Relaxed structures from a DFT study of an adlayer of CH on Si-terminated C49-TiSi2(021) (axes a < c < b)

They can include metastable forms and reference structures, such as a clean host or a free molecule. Learned potentials proposed many of the starting structures, and made any amorphous part.

A slab (C10H10Si60Ti30), relaxed in rev-vdW-DF2 with the first 50 atoms held:
110
Lattice="11.7086 0 0 -1.6479 11.592 0 0 0 25" pbc="T T F"
Si 1.822 2.099 6
Si 10.859 4.418 6
Si 8.188 6.736 6
Si 5.517 9.055 6
Si 2.845 11.373 6
Si 8.806 2.053 6.371
Si 6.135 4.371 6.371
Si 3.464 6.689 6.371
Si 0.793 9.008 6.371
Si 9.83 11.326 6.371
Ti 7.108 0.096 7.026
Ti 4.437 2.414 7.026
Ti 1.766 4.732 7.026
Ti -0.906 7.051 7.026
Ti 8.132 9.369 7.026
Ti 11.299 2.226 7.299
Ti 8.627 4.544 7.299
Ti 5.956 6.863 7.299
Ti 3.285 9.181 7.299
Ti 0.614 11.499 7.299
Si 9.6 0.269 7.954
Si 6.929 2.587 7.954
Si 4.258 4.906 7.954
Si 1.586 7.224 7.954
Si -1.085 9.543 7.954
Si 4.876 0.222 8.325
Si 2.205 2.541 8.325
Si -0.466 4.859 8.325
Si 8.571 7.177 8.325
Si 5.9 9.496 8.325
Si 0.732 0.844 9.162
Si 9.77 3.162 9.162
Si 7.098 5.481 9.162
Si 4.427 7.799 9.162
Si 1.756 10.117 9.162
Si 7.717 0.797 9.533
Si 5.045 3.115 9.533
Si 2.374 5.434 9.533
Si -0.297 7.752 9.533
Si 8.74 10.07 9.533
Ti 3.347 1.158 10.188
Ti 0.676 3.477 10.188
Ti 9.713 5.795 10.188
Ti 7.042 8.114 10.188
Ti 4.371 10.432 10.188
Ti 10.209 0.97 10.46
Ti 7.538 3.289 10.46
Ti 4.866 5.607 10.46
Ti 2.195 7.926 10.46
Ti -0.476 10.244 10.46
Si 5.836 1.329 11.102
Si 3.167 3.64 11.081
Si 0.505 5.976 11.103
Si 9.54 8.296 11.103
Si 6.853 10.603 11.081
Si 1.167 1.314 11.502
Si 10.164 3.67 11.495
Si 7.545 5.943 11.495
Si 4.831 8.295 11.502
Si 2.17 10.594 11.531
Si 0.717 8.921 12.334
Si 8.749 1.994 12.378
Si 6.085 4.306 12.378
Si 3.426 6.597 12.388
Si 9.743 11.276 12.388
Si 3.937 1.828 12.708
Si 1.305 4.21 12.706
Si 10.317 6.491 12.718
Si 7.679 8.84 12.706
Si 4.951 11.11 12.708
Ti 11.353 2.317 13.309
Ti 6.039 6.929 13.309
Ti 3.842 4.352 13.494
Ti 8.645 4.565 13.504
Ti 3.302 9.14 13.501
Ti 7.462 11.372 13.494
Ti 0.571 11.511 13.501
Ti 6.502 2.096 13.591
Ti 1.166 6.767 13.591
Ti 10.23 9.062 13.591
Si 4.862 0.205 14.286
Si 2.202 2.561 14.255
Si -0.444 4.885 14.281
Si 8.594 7.203 14.281
Si 5.92 9.496 14.255
Si 0.892 9.122 14.706
Si 9.034 2.114 14.833
Si 6.164 4.605 14.833
Si 11.408 0.046 14.851
Si 3.782 6.664 14.851
C 0.97 1.435 14.99
C 10.246 3.537 14.992
C 7.402 6.006 14.992
C 4.979 8.117 14.99
C 2.116 10.531 15.036
C 2.143 7.634 15.238
C -0.757 10.152 15.238
C 7.28 2.991 15.274
C 9.69 0.473 15.519
C 4.447 5.023 15.519
H 1.004 1.573 16.088
H 10.41 3.565 16.087
H 7.406 6.172 16.087
H 5.112 8.169 16.088
H 2.178 10.603 16.137
H 7.451 3.188 16.348
H 2.313 7.955 16.281
H -0.465 10.365 16.281
H 4.027 4.525 16.402
H 7.608 11.58 16.402

A slab (C10H10Si60Ti30), relaxed in rev-vdW-DF2 with the first 50 atoms held:
110
Lattice="11.7086 0 0 -1.6479 11.592 0 0 0 25" pbc="T T F"
Si 1.822 2.099 6
Si 10.859 4.418 6
Si 8.188 6.736 6
Si 5.517 9.055 6
Si 2.845 11.373 6
Si 8.806 2.053 6.371
Si 6.135 4.371 6.371
Si 3.464 6.689 6.371
Si 0.793 9.008 6.371
Si 9.83 11.326 6.371
Ti 7.108 0.096 7.026
Ti 4.437 2.414 7.026
Ti 1.766 4.732 7.026
Ti -0.906 7.051 7.026
Ti 8.132 9.369 7.026
Ti 11.299 2.226 7.299
Ti 8.627 4.544 7.299
Ti 5.956 6.863 7.299
Ti 3.285 9.181 7.299
Ti 0.614 11.499 7.299
Si 9.6 0.269 7.954
Si 6.929 2.587 7.954
Si 4.258 4.906 7.954
Si 1.586 7.224 7.954
Si -1.085 9.543 7.954
Si 4.876 0.222 8.325
Si 2.205 2.541 8.325
Si -0.466 4.859 8.325
Si 8.571 7.177 8.325
Si 5.9 9.496 8.325
Si 0.732 0.844 9.162
Si 9.77 3.162 9.162
Si 7.098 5.481 9.162
Si 4.427 7.799 9.162
Si 1.756 10.117 9.162
Si 7.717 0.797 9.533
Si 5.045 3.115 9.533
Si 2.374 5.434 9.533
Si -0.297 7.752 9.533
Si 8.74 10.07 9.533
Ti 3.347 1.158 10.188
Ti 0.676 3.477 10.188
Ti 9.713 5.795 10.188
Ti 7.042 8.114 10.188
Ti 4.371 10.432 10.188
Ti 10.209 0.97 10.46
Ti 7.538 3.289 10.46
Ti 4.866 5.607 10.46
Ti 2.195 7.926 10.46
Ti -0.476 10.244 10.46
Si 5.848 1.342 11.099
Si 3.163 3.662 11.101
Si 0.485 5.959 11.089
Si 9.526 8.274 11.089
Si 6.875 10.602 11.1
Si 1.137 1.33 11.499
Si 10.189 3.631 11.528
Si 7.504 5.962 11.528
Si 4.851 8.268 11.5
Si 2.182 10.608 11.471
Si 8.732 1.942 12.341
Si 6.036 4.283 12.341
Si 3.363 6.656 12.386
Si 0.76 8.97 12.418
Si 9.811 11.22 12.385
Si 3.978 1.887 12.709
Si 1.269 4.168 12.714
Si 10.291 6.461 12.698
Si 7.644 8.798 12.713
Si 5.004 11.16 12.709
Ti 3.349 9.288 13.332
Ti 0.71 11.578 13.333
Ti 11.335 2.185 13.496
Ti 8.6 4.513 13.491
Ti 1.09 6.728 13.512
Ti 5.911 6.893 13.496
Ti 10.202 8.98 13.512
Ti 6.511 2.108 13.576
Ti 3.807 4.457 13.579
Ti 7.573 11.351 13.578
Si 4.893 0.241 14.274
Si 2.24 2.559 14.281
Si -0.468 4.852 14.28
Si 8.564 7.174 14.281
Si 5.913 9.534 14.279
Si 8.963 2.138 14.7
Si 6.195 4.539 14.7
Si 3.402 7.008 14.848
Si -1.555 11.309 14.846
C 1.292 1.168 15
C 10.195 3.557 15.021
C 7.431 5.954 15.022
C 4.668 8.402 14.999
Si 0.896 9.126 14.959
C 2.12 10.541 14.955
C 7.384 3.112 15.25
C 10.123 0.638 15.258
C 4.548 5.478 15.261
C 1.674 7.435 15.495
C -0.888 9.658 15.494
H 2.239 10.684 16.05
H 1.415 1.224 16.098
H 10.225 3.622 16.125
H 7.492 5.992 16.125
H 4.704 8.536 16.097
H 10.288 0.923 16.313
H 7.619 3.385 16.292
H 4.804 5.672 16.318
H 1.272 6.964 16.404
H -1.297 9.197 16.404

A slab (C10H10Si60Ti30), relaxed in rev-vdW-DF2 with the first 50 atoms held:
110
Lattice="11.7086 0 0 -1.6479 11.592 0 0 0 25" pbc="T T F"
Si 1.822 2.099 6
Si 10.859 4.418 6
Si 8.188 6.736 6
Si 5.517 9.055 6
Si 2.845 11.373 6
Si 8.806 2.053 6.371
Si 6.135 4.371 6.371
Si 3.464 6.689 6.371
Si 0.793 9.008 6.371
Si 9.83 11.326 6.371
Ti 7.108 0.096 7.026
Ti 4.437 2.414 7.026
Ti 1.766 4.732 7.026
Ti -0.906 7.051 7.026
Ti 8.132 9.369 7.026
Ti 11.299 2.226 7.299
Ti 8.627 4.544 7.299
Ti 5.956 6.863 7.299
Ti 3.285 9.181 7.299
Ti 0.614 11.499 7.299
Si 9.6 0.269 7.954
Si 6.929 2.587 7.954
Si 4.258 4.906 7.954
Si 1.586 7.224 7.954
Si -1.085 9.543 7.954
Si 4.876 0.222 8.325
Si 2.205 2.541 8.325
Si -0.466 4.859 8.325
Si 8.571 7.177 8.325
Si 5.9 9.496 8.325
Si 0.732 0.844 9.162
Si 9.77 3.162 9.162
Si 7.098 5.481 9.162
Si 4.427 7.799 9.162
Si 1.756 10.117 9.162
Si 7.717 0.797 9.533
Si 5.045 3.115 9.533
Si 2.374 5.434 9.533
Si -0.297 7.752 9.533
Si 8.74 10.07 9.533
Ti 3.347 1.158 10.188
Ti 0.676 3.477 10.188
Ti 9.713 5.795 10.188
Ti 7.042 8.114 10.188
Ti 4.371 10.432 10.188
Ti 10.209 0.97 10.46
Ti 7.538 3.289 10.46
Ti 4.866 5.607 10.46
Ti 2.195 7.926 10.46
Ti -0.476 10.244 10.46
Si 5.81 1.357 11.126
Si 3.2 3.646 11.081
Si 0.488 6 11.081
Si 9.563 8.261 11.126
Si 6.885 10.631 11.121
Si 1.165 1.282 11.513
Si 10.143 3.653 11.513
Si 7.517 5.947 11.511
Si 4.853 8.289 11.47
Si 2.158 10.598 11.511
Si 8.699 1.969 12.337
Si 9.762 11.208 12.337
Si 5.996 4.364 12.423
Si 3.435 6.656 12.414
Si 0.805 8.869 12.422
Si 1.205 4.087 12.482
Si 7.691 8.851 12.724
Si 5.009 11.179 12.724
Si 3.841 1.92 12.84
Si 10.398 6.392 12.839
Ti 11.247 2.167 13.314
Ti 6.037 6.992 13.346
Ti 3.402 9.278 13.346
Ti 8.549 4.563 13.511
Ti 0.642 11.424 13.512
Ti 6.465 2.153 13.592
Ti 3.579 4.475 13.595
Ti 1.256 6.491 13.595
Ti 10.259 9.023 13.593
Ti 7.568 11.418 13.581
Si 4.897 0.272 14.261
Si 1.9 2.733 14.347
Si -0.231 4.584 14.348
Si 8.617 7.205 14.259
Si 5.964 9.57 14.328
Si 8.867 2.147 14.749
Si 9.913 11.4 14.749
Si 6.081 4.738 14.866
C 4.825 8.258 14.947
Si 1.164 9.005 14.866
C 1.055 1.235 15.01
C 10.111 3.539 15.009
C 1.571 4.505 15.047
C 7.38 6.108 15.009
Si 3.602 6.848 15.027
C 2.339 10.483 15.009
C -0.522 9.812 15.25
C 7.115 3.18 15.251
C 4.416 5.188 15.536
C 1.844 7.419 15.536
H 4.95 8.404 16.043
H 1.083 1.361 16.111
H 10.229 3.586 16.111
H 1.802 4.771 16.089
H 7.405 6.226 16.109
H 2.452 10.523 16.109
H 7.385 3.279 16.316
H -0.463 10.093 16.315
H 4.022 4.673 16.425
H 1.388 6.958 16.424

A slab (C13H13Si60Ti30), relaxed in rev-vdW-DF2 with the first 50 atoms held:
116
Lattice="11.7086 0 0 -1.6479 11.592 0 0 0 25" pbc="T T F"
Si 1.822 2.099 6
Si 10.859 4.418 6
Si 8.188 6.736 6
Si 5.517 9.055 6
Si 2.845 11.373 6
Si 8.806 2.053 6.371
Si 6.135 4.371 6.371
Si 3.464 6.689 6.371
Si 0.793 9.008 6.371
Si 9.83 11.326 6.371
Ti 7.108 0.096 7.026
Ti 4.437 2.414 7.026
Ti 1.766 4.732 7.026
Ti -0.906 7.051 7.026
Ti 8.132 9.369 7.026
Ti 11.299 2.226 7.299
Ti 8.627 4.544 7.299
Ti 5.956 6.863 7.299
Ti 3.285 9.181 7.299
Ti 0.614 11.499 7.299
Si 9.6 0.269 7.954
Si 6.929 2.587 7.954
Si 4.258 4.906 7.954
Si 1.586 7.224 7.954
Si -1.085 9.543 7.954
Si 4.876 0.222 8.325
Si 2.205 2.541 8.325
Si -0.466 4.859 8.325
Si 8.571 7.177 8.325
Si 5.9 9.496 8.325
Si 0.732 0.844 9.162
Si 9.77 3.162 9.162
Si 7.098 5.481 9.162
Si 4.427 7.799 9.162
Si 1.756 10.117 9.162
Si 7.717 0.797 9.533
Si 5.045 3.115 9.533
Si 2.374 5.434 9.533
Si -0.297 7.752 9.533
Si 8.74 10.07 9.533
Ti 3.347 1.158 10.188
Ti 0.676 3.477 10.188
Ti 9.713 5.795 10.188
Ti 7.042 8.114 10.188
Ti 4.371 10.432 10.188
Ti 10.209 0.97 10.46
Ti 7.538 3.289 10.46
Ti 4.866 5.607 10.46
Ti 2.195 7.926 10.46
Ti -0.476 10.244 10.46
Si 5.863 1.336 11.117
Si 3.187 3.679 11.08
Si 0.49 5.97 11.117
Si 9.516 8.279 11.071
Si 6.832 10.616 11.096
Si 1.145 1.296 11.443
Si 4.847 8.276 11.529
Si 2.173 10.582 11.507
Si 10.171 3.651 11.577
Si 7.556 5.932 11.566
Si 3.401 6.567 12.346
Si 6.07 4.284 12.36
Si 0.692 8.947 12.364
Si 9.772 11.238 12.382
Si 8.767 1.964 12.462
Si 1.314 4.136 12.542
Si 3.865 1.903 12.594
Si 7.604 8.813 12.648
Si 10.371 6.501 12.765
Si 4.911 11.178 12.798
Ti -0.301 2.144 13.292
Ti 0.589 11.579 13.313
Ti 5.943 6.833 13.48
Ti 10.128 9.031 13.475
Ti 3.267 9.162 13.49
Ti 7.54 11.291 13.496
Ti 6.38 2.101 13.627
Ti 1.18 6.779 13.559
Ti 3.795 4.31 13.69
Ti 9.197 4.421 14.02
Si 8.531 7.226 14.186
Si 4.66 0.351 14.277
Si 5.911 9.517 14.26
C -0.601 5.758 14.398
Si 0.401 4.209 14.689
Si 6.448 4.516 14.689
Si 3.614 6.847 14.696
Si 2.687 2.225 14.83
Si 0.76 9.248 14.808
C 1.096 1.144 14.912
Si 9.253 1.893 14.954
C 4.804 8.305 15.019
C 2.006 10.6 14.985
Si 10.003 11.259 15.024
C 10.611 3.162 15.148
C 7.69 5.876 15.055
C 4.53 2.024 15.227
C 7.701 2.998 15.22
C 4.865 5.491 15.204
C 1.952 7.707 15.244
C 2.119 3.913 15.341
H 10.782 6.345 15.277
C 9.865 0.186 15.527
C -0.963 9.562 15.51
H 0.907 1.501 15.945
H 7.636 6.039 16.149
H 4.856 8.321 16.123
H 2.03 10.782 16.078
H 4.911 2.221 16.242
H 10.777 3.09 16.244
H 7.602 3.163 16.314
H 2.486 4.274 16.312
H 5.03 5.738 16.27
H 2.184 7.979 16.288
H 10.374 9.026 16.394
H 7.767 11.238 16.369

A slab (C13H13Si60Ti30), relaxed in rev-vdW-DF2 with the first 50 atoms held:
116
Lattice="11.7086 0 0 -1.6479 11.592 0 0 0 25" pbc="T T F"
Si 1.822 2.099 6
Si 10.859 4.418 6
Si 8.188 6.736 6
Si 5.517 9.055 6
Si 2.845 11.373 6
Si 8.806 2.053 6.371
Si 6.135 4.371 6.371
Si 3.464 6.689 6.371
Si 0.793 9.008 6.371
Si 9.83 11.326 6.371
Ti 7.108 0.096 7.026
Ti 4.437 2.414 7.026
Ti 1.766 4.732 7.026
Ti -0.906 7.051 7.026
Ti 8.132 9.369 7.026
Ti 11.299 2.226 7.299
Ti 8.627 4.544 7.299
Ti 5.956 6.863 7.299
Ti 3.285 9.181 7.299
Ti 0.614 11.499 7.299
Si 9.6 0.269 7.954
Si 6.929 2.587 7.954
Si 4.258 4.906 7.954
Si 1.586 7.224 7.954
Si -1.085 9.543 7.954
Si 4.876 0.222 8.325
Si 2.205 2.541 8.325
Si -0.466 4.859 8.325
Si 8.571 7.177 8.325
Si 5.9 9.496 8.325
Si 0.732 0.844 9.162
Si 9.77 3.162 9.162
Si 7.098 5.481 9.162
Si 4.427 7.799 9.162
Si 1.756 10.117 9.162
Si 7.717 0.797 9.533
Si 5.045 3.115 9.533
Si 2.374 5.434 9.533
Si -0.297 7.752 9.533
Si 8.74 10.07 9.533
Ti 3.347 1.158 10.188
Ti 0.676 3.477 10.188
Ti 9.713 5.795 10.188
Ti 7.042 8.114 10.188
Ti 4.371 10.432 10.188
Ti 10.209 0.97 10.46
Ti 7.538 3.289 10.46
Ti 4.866 5.607 10.46
Ti 2.195 7.926 10.46
Ti -0.476 10.244 10.46
Si 5.848 1.336 11.111
Si 3.18 3.68 11.074
Si 0.494 5.956 11.118
Si 9.514 8.284 11.059
Si 6.827 10.621 11.101
Si 1.125 1.321 11.468
Si 4.845 8.278 11.524
Si 2.18 10.579 11.505
Si 10.202 3.635 11.565
Si 7.56 5.944 11.568
Si 3.406 6.573 12.346
Si 9.772 11.21 12.332
Si 8.719 1.959 12.394
Si 6.064 4.299 12.367
Si 0.709 8.921 12.366
Si 3.852 1.904 12.583
Si 1.288 4.088 12.56
Si 7.603 8.825 12.646
Si 10.374 6.521 12.724
Si 4.888 11.194 12.8
Ti 0.599 11.555 13.285
Ti 11.319 2.064 13.399
Ti 10.146 9.018 13.445
Ti 5.941 6.866 13.489
Ti 3.269 9.161 13.489
Ti 6.337 2.115 13.628
Ti 1.191 6.705 13.555
Ti 7.555 11.307 13.559
Ti 3.763 4.319 13.675
Ti 9.027 4.476 13.829
Si 8.537 7.28 14.203
Si 4.636 0.396 14.297
Si 5.903 9.547 14.261
C -0.646 5.782 14.351
Si 9.023 2.063 14.733
Si 0.287 4.196 14.69
Si 6.395 4.595 14.696
Si 3.61 6.87 14.693
Si 2.638 2.284 14.802
Si 0.799 9.229 14.804
C 1.149 1.133 14.936
Si -1.562 11.188 14.861
C 7.651 5.963 15.048
C 4.81 8.332 15.023
C 2.034 10.605 14.98
C 10.42 3.266 15.146
C 4.484 2.11 15.191
C 7.541 3.117 15.234
C 4.809 5.497 15.226
H 10.702 6.327 15.242
C 1.946 7.69 15.249
C 10.03 0.393 15.283
C 2.024 3.961 15.329
C -0.92 9.535 15.509
H 0.978 1.359 16.009
H 7.634 6.085 16.147
H 4.86 8.335 16.127
H 2.043 10.76 16.078
H 4.861 2.338 16.201
H 10.164 0.657 16.346
H 10.424 3.227 16.255
H 7.573 3.265 16.331
H 2.389 4.343 16.294
H 4.95 5.714 16.303
H 2.147 7.918 16.312
H 10.401 9.015 16.395

A slab (C13H13Si60Ti30), relaxed in rev-vdW-DF2 with the first 50 atoms held:
116
Lattice="11.7086 0 0 -1.6479 11.592 0 0 0 25" pbc="T T F"
Si 1.822 2.099 6
Si 10.859 4.418 6
Si 8.188 6.736 6
Si 5.517 9.055 6
Si 2.845 11.373 6
Si 8.806 2.053 6.371
Si 6.135 4.371 6.371
Si 3.464 6.689 6.371
Si 0.793 9.008 6.371
Si 9.83 11.326 6.371
Ti 7.108 0.096 7.026
Ti 4.437 2.414 7.026
Ti 1.766 4.732 7.026
Ti -0.906 7.051 7.026
Ti 8.132 9.369 7.026
Ti 11.299 2.226 7.299
Ti 8.627 4.544 7.299
Ti 5.956 6.863 7.299
Ti 3.285 9.181 7.299
Ti 0.614 11.499 7.299
Si 9.6 0.269 7.954
Si 6.929 2.587 7.954
Si 4.258 4.906 7.954
Si 1.586 7.224 7.954
Si -1.085 9.543 7.954
Si 4.876 0.222 8.325
Si 2.205 2.541 8.325
Si -0.466 4.859 8.325
Si 8.571 7.177 8.325
Si 5.9 9.496 8.325
Si 0.732 0.844 9.162
Si 9.77 3.162 9.162
Si 7.098 5.481 9.162
Si 4.427 7.799 9.162
Si 1.756 10.117 9.162
Si 7.717 0.797 9.533
Si 5.045 3.115 9.533
Si 2.374 5.434 9.533
Si -0.297 7.752 9.533
Si 8.74 10.07 9.533
Ti 3.347 1.158 10.188
Ti 0.676 3.477 10.188
Ti 9.713 5.795 10.188
Ti 7.042 8.114 10.188
Ti 4.371 10.432 10.188
Ti 10.209 0.97 10.46
Ti 7.538 3.289 10.46
Ti 4.866 5.607 10.46
Ti 2.195 7.926 10.46
Ti -0.476 10.244 10.46
Si 5.838 1.371 11.121
Si 3.142 3.669 11.097
Si 0.489 5.936 11.144
Si 9.557 8.302 11.118
Si 6.851 10.623 11.087
Si 1.143 1.31 11.479
Si 10.209 3.632 11.549
Si 7.504 5.956 11.516
Si 4.856 8.261 11.491
Si 2.133 10.52 11.461
Si 9.768 11.203 12.316
Si 8.734 2.024 12.431
Si 6.007 4.282 12.357
Si 3.407 6.603 12.387
Si 0.739 8.858 12.466
Si 3.861 1.895 12.628
Si 1.221 4.024 12.624
Si 7.626 8.836 12.649
Si 4.923 11.221 12.749
Si 10.401 6.473 12.849
Ti 3.358 9.231 13.34
Ti 0.622 11.5 13.258
Ti 11.323 1.923 13.396
Ti 8.602 4.659 13.446
Ti 5.97 6.915 13.483
Ti 7.502 11.384 13.526
Ti 3.699 4.361 13.631
Ti 1.202 6.555 13.581
Ti 10.173 9.144 13.573
Ti 6.39 2.132 13.673
Si 4.671 0.225 14.212
Si 5.92 9.573 14.235
Si 8.576 7.373 14.269
C -0.679 5.565 14.43
C 9.178 11.25 14.599
Si 6.297 4.674 14.665
Si 8.994 2.269 14.816
Si 3.595 6.946 14.84
Si 0.188 3.983 14.875
C 2.154 10.36 14.937
C 7.513 6.139 14.987
C 4.734 8.436 14.992
C 1.567 0.94 15.064
Si 2.902 2.18 15.052
Si 1.145 8.814 15.116
C 7.559 3.409 15.207
C 4.687 5.441 15.238
H 0.68 1.561 15.302
C 4.732 1.768 15.301
C 2.072 3.861 15.303
H 10.67 6.133 15.31
Si -0.893 10.924 15.318
H 8.255 11.166 15.302
C 10.702 2.684 15.466
C 1.932 7.218 15.591
C -0.527 9.194 15.724
H 2.282 10.635 16.008
H 7.545 6.078 16.089
H 4.754 8.56 16.091
H 2.415 4.347 16.231
H 5.164 1.814 16.314
H 10.998 2.026 16.299
H 7.663 3.597 16.294
H 4.783 5.534 16.339
H 1.535 6.604 16.412
H -0.994 8.608 16.521

A slab (C15H15Si60Ti30), relaxed in rev-vdW-DF2 with the first 50 atoms held:
120
Lattice="11.7086 0 0 -1.6479 11.592 0 0 0 25" pbc="T T F"
Si 1.822 2.099 6
Si 10.859 4.418 6
Si 8.188 6.736 6
Si 5.517 9.055 6
Si 2.845 11.373 6
Si 8.806 2.053 6.371
Si 6.135 4.371 6.371
Si 3.464 6.689 6.371
Si 0.793 9.008 6.371
Si 9.83 11.326 6.371
Ti 7.108 0.096 7.026
Ti 4.437 2.414 7.026
Ti 1.766 4.732 7.026
Ti -0.906 7.051 7.026
Ti 8.132 9.369 7.026
Ti 11.299 2.226 7.299
Ti 8.627 4.544 7.299
Ti 5.956 6.863 7.299
Ti 3.285 9.181 7.299
Ti 0.614 11.499 7.299
Si 9.6 0.269 7.954
Si 6.929 2.587 7.954
Si 4.258 4.906 7.954
Si 1.586 7.224 7.954
Si -1.085 9.543 7.954
Si 4.876 0.222 8.325
Si 2.205 2.541 8.325
Si -0.466 4.859 8.325
Si 8.571 7.177 8.325
Si 5.9 9.496 8.325
Si 0.732 0.844 9.162
Si 9.77 3.162 9.162
Si 7.098 5.481 9.162
Si 4.427 7.799 9.162
Si 1.756 10.117 9.162
Si 7.717 0.797 9.533
Si 5.045 3.115 9.533
Si 2.374 5.434 9.533
Si -0.297 7.752 9.533
Si 8.74 10.07 9.533
Ti 3.347 1.158 10.188
Ti 0.676 3.477 10.188
Ti 9.713 5.795 10.188
Ti 7.042 8.114 10.188
Ti 4.371 10.432 10.188
Ti 10.209 0.97 10.46
Ti 7.538 3.289 10.46
Ti 4.866 5.607 10.46
Ti 2.195 7.926 10.46
Ti -0.476 10.244 10.46
Si 3.187 3.659 11.138
Si 9.565 8.31 11.055
Si 6.902 10.626 11.051
Si 5.85 1.298 11.168
Si 0.467 5.975 11.162
Si 1.147 1.331 11.448
Si 10.16 3.637 11.496
Si 7.501 5.898 11.548
Si 2.154 10.608 11.538
Si 4.782 8.266 11.558
Si 8.781 1.861 12.41
Si 5.996 4.226 12.361
Si 3.354 6.521 12.364
Si 7.572 8.696 12.445
Si 0.639 8.989 12.426
Si 9.784 11.26 12.355
Si 3.881 1.835 12.619
Si 1.297 4.112 12.594
Si 10.267 6.609 12.788
Si 5.163 11.073 12.762
Ti 11.286 2.209 13.217
Ti 0.506 11.58 13.325
Ti 5.851 6.72 13.45
Ti 6.596 2.088 13.624
Ti 8.866 4.407 13.617
Ti 1.148 6.848 13.59
Ti 9.913 9.107 13.57
Ti 7.697 11.04 13.595
Ti 3.15 9.457 13.685
Ti 3.643 4.117 13.886
C 5.975 0.02 14.328
Si 8.255 7.375 14.311
Si 6.221 9.192 14.339
C -0.719 5.91 14.375
Si 4.296 0.636 14.635
Si 0.121 4.31 14.618
Si 6.296 4.488 14.699
Si 3.594 6.9 14.697
Si 9.141 1.823 14.877
Si 0.617 9.25 14.871
C 1.004 1.147 14.988
C 10.285 3.267 14.961
C 7.624 5.81 15.009
C 4.731 8.393 15.009
C 7.991 9.114 15.036
H 0.126 1.848 15.124
C 1.727 10.684 15.062
C 7.529 2.955 15.232
C 4.73 5.471 15.246
H 4.881 11.311 15.232
H 10.583 6.393 15.277
C 1.93 7.794 15.251
Si 9.967 11.266 15.331
C 9.815 0.286 15.649
C 3.991 2.155 15.619
Si 2.21 2.361 15.641
C 1.683 4.087 15.569
C -0.998 9.571 15.678
H 10.324 3.426 16.062
H 7.623 5.91 16.116
H 4.809 8.388 16.118
H 8.189 9.328 16.095
H 7.773 3.315 16.245
H 1.719 10.795 16.167
H 4.98 5.725 16.295
H 2.183 8.066 16.29
H 4.623 2.51 16.44
H 1.997 4.765 16.371
H 10.265 8.912 16.43
H 7.623 11.345 16.439

A slab (C15H15Si60Ti30), relaxed in rev-vdW-DF2 with the first 50 atoms held:
120
Lattice="11.7086 0 0 -1.6479 11.592 0 0 0 25" pbc="T T F"
Si 1.822 2.099 6
Si 10.859 4.418 6
Si 8.188 6.736 6
Si 5.517 9.055 6
Si 2.845 11.373 6
Si 8.806 2.053 6.371
Si 6.135 4.371 6.371
Si 3.464 6.689 6.371
Si 0.793 9.008 6.371
Si 9.83 11.326 6.371
Ti 7.108 0.096 7.026
Ti 4.437 2.414 7.026
Ti 1.766 4.732 7.026
Ti -0.906 7.051 7.026
Ti 8.132 9.369 7.026
Ti 11.299 2.226 7.299
Ti 8.627 4.544 7.299
Ti 5.956 6.863 7.299
Ti 3.285 9.181 7.299
Ti 0.614 11.499 7.299
Si 9.6 0.269 7.954
Si 6.929 2.587 7.954
Si 4.258 4.906 7.954
Si 1.586 7.224 7.954
Si -1.085 9.543 7.954
Si 4.876 0.222 8.325
Si 2.205 2.541 8.325
Si -0.466 4.859 8.325
Si 8.571 7.177 8.325
Si 5.9 9.496 8.325
Si 0.732 0.844 9.162
Si 9.77 3.162 9.162
Si 7.098 5.481 9.162
Si 4.427 7.799 9.162
Si 1.756 10.117 9.162
Si 7.717 0.797 9.533
Si 5.045 3.115 9.533
Si 2.374 5.434 9.533
Si -0.297 7.752 9.533
Si 8.74 10.07 9.533
Ti 3.347 1.158 10.188
Ti 0.676 3.477 10.188
Ti 9.713 5.795 10.188
Ti 7.042 8.114 10.188
Ti 4.371 10.432 10.188
Ti 10.209 0.97 10.46
Ti 7.538 3.289 10.46
Ti 4.866 5.607 10.46
Ti 2.195 7.926 10.46
Ti -0.476 10.244 10.46
Si 5.83 1.37 11.081
Si 9.541 8.348 11.082
Si 6.848 10.634 11.098
Si 3.163 3.661 11.152
Si 0.5 5.968 11.209
Si 1.129 1.339 11.466
Si 10.182 3.599 11.496
Si 7.497 5.923 11.52
Si 2.197 10.545 11.538
Si 4.801 8.249 11.572
Si 8.757 1.922 12.439
Si 6.096 4.222 12.403
Si 3.392 6.51 12.372
Si 9.726 11.304 12.396
Si 3.956 1.819 12.545
Si 7.468 8.745 12.509
Si 0.626 8.978 12.472
Si 4.934 11.203 12.54
Si 1.308 4.107 12.768
Si 10.308 6.713 12.769
Ti 0.636 11.567 13.222
Ti 11.348 2.179 13.339
Ti 8.835 4.643 13.405
Ti 6.513 2.013 13.507
Ti 5.888 6.659 13.471
Ti 9.833 9.228 13.649
Ti 7.5 11.133 13.649
Ti 3.844 4.168 13.739
Ti 1.234 6.75 13.71
Ti 3.258 9.274 13.759
Si 8.257 7.369 14.296
C 5.239 10.651 14.258
C -0.747 6.032 14.369
Si 6.116 9.036 14.521
Si 4.316 1.161 14.712
Si -0.186 4.358 14.79
Si 3.592 6.568 14.765
C 9.948 3.366 14.912
Si 6.596 4.26 14.855
Si 0.644 9.633 14.941
C 2.112 10.949 14.918
C 0.904 1.325 14.994
C 7.74 5.77 15.024
H 1.785 0.627 15.068
C 4.684 8.019 15.144
C 7.902 9.091 15.125
H 4.858 11.207 15.126
Si 8.821 1.974 15.15
C 4.988 5.207 15.175
C 1.725 8.164 15.175
Si 11.351 0.013 15.349
H 10.591 6.565 15.262
C 3.561 2.594 15.606
C 7.098 2.594 15.565
C -1.056 9.979 15.594
C 9.576 0.401 15.741
Si 1.782 2.737 15.776
H 9.96 3.713 15.977
H 2.196 10.832 16.024
H 7.762 5.888 16.126
C 0.897 4.193 16.209
H 5.096 5.518 16.231
H 4.799 8.048 16.25
H 2.141 8.13 16.197
H 8.161 9.296 16.175
H 6.573 2.172 16.434
H 4.16 3.058 16.398
H 10.302 9.358 16.432
H 7.391 11.368 16.465
H 1.327 5.051 16.731
